Relaxed point defects in Tc3NiPd2 (P21/m)

Each is one defect in a periodic cell, named by the atoms that it adds and removes. Nearby atoms may have rearranged, and its site needn't be the most stable one. Unless it was free, the lattice is the bulk crystal's, which may come from another functional.

One Ni vacancy (Ni11Pd24Tc36), relaxed in r2SCAN:
71
Lattice="6.7723 0 -7.0984 -5.4103 8.5993 0.0023 10.8205 8.5993 -0.0047" pbc="T T T"
Tc 5.414 1.075 -6.359
Tc 2.722 5.375 -6.383
Tc 5.417 5.378 -6.358
Tc 8.133 5.381 -6.39
Tc 10.827 5.379 -6.365
Tc 2.731 9.675 -6.384
Tc 5.411 9.675 -6.363
Tc 8.155 9.675 -6.409
Tc 10.817 9.672 -6.375
Tc 13.549 9.673 -6.387
Tc 8.134 13.968 -6.389
Tc 10.828 13.964 -6.366
Ni 4.063 3.23 -5.571
Tc 6.776 3.223 -5.607
Tc 1.365 7.527 -5.605
Ni 4.061 7.523 -5.574
Tc 6.77 7.525 -5.609
Ni 9.472 7.521 -5.577
Tc 12.191 7.522 -5.613
Ni 4.061 11.831 -5.575
Tc 6.768 11.822 -5.61
Ni 9.472 11.825 -5.58
Tc 12.189 11.825 -5.611
Ni 9.475 16.118 -5.577
Pd 4.052 1.075 -4.005
Pd 1.372 5.384 -3.963
Pd 4.049 5.383 -4.001
Pd 6.783 5.369 -3.965
Pd 9.456 5.365 -4.004
Pd 1.365 9.676 -3.956
Pd 4.048 9.673 -3.998
Pd 6.777 9.675 -3.978
Pd 9.459 9.674 -4.01
Pd 12.182 9.673 -3.977
Pd 6.776 13.972 -3.968
Pd 9.461 13.974 -4.008
Pd 2.721 3.224 -3.102
Pd 5.406 3.226 -3.13
Pd -0.002 7.527 -3.127
Pd 2.72 7.549 -3.063
Pd 5.406 7.525 -3.132
Pd 8.132 7.527 -3.101
Pd 10.813 7.521 -3.137
Pd 2.719 11.801 -3.063
Pd 5.403 11.819 -3.132
Pd 8.132 11.823 -3.099
Pd 10.818 11.826 -3.138
Pd 8.131 16.124 -3.102
Ni 2.714 1.076 -1.523
Tc -0.001 5.374 -1.493
Ni 2.71 5.375 -1.526
Tc 5.408 5.377 -1.496
Ni 8.12 5.373 -1.528
Tc -0.012 9.675 -1.49
Tc 5.422 9.673 -1.49
Ni 8.116 9.674 -1.521
Tc 10.819 9.674 -1.495
Tc 5.409 13.973 -1.496
Ni 8.121 13.974 -1.526
Tc 1.361 3.227 -0.739
Tc 4.043 3.228 -0.715
Tc -1.367 7.521 -0.712
Tc 1.368 7.523 -0.741
Tc 4.034 7.524 -0.72
Tc 6.773 7.523 -0.738
Tc 9.456 7.523 -0.717
Tc 1.367 11.825 -0.744
Tc 4.035 11.825 -0.719
Tc 6.771 11.826 -0.738
Tc 9.457 11.825 -0.718
Tc 6.771 16.124 -0.742
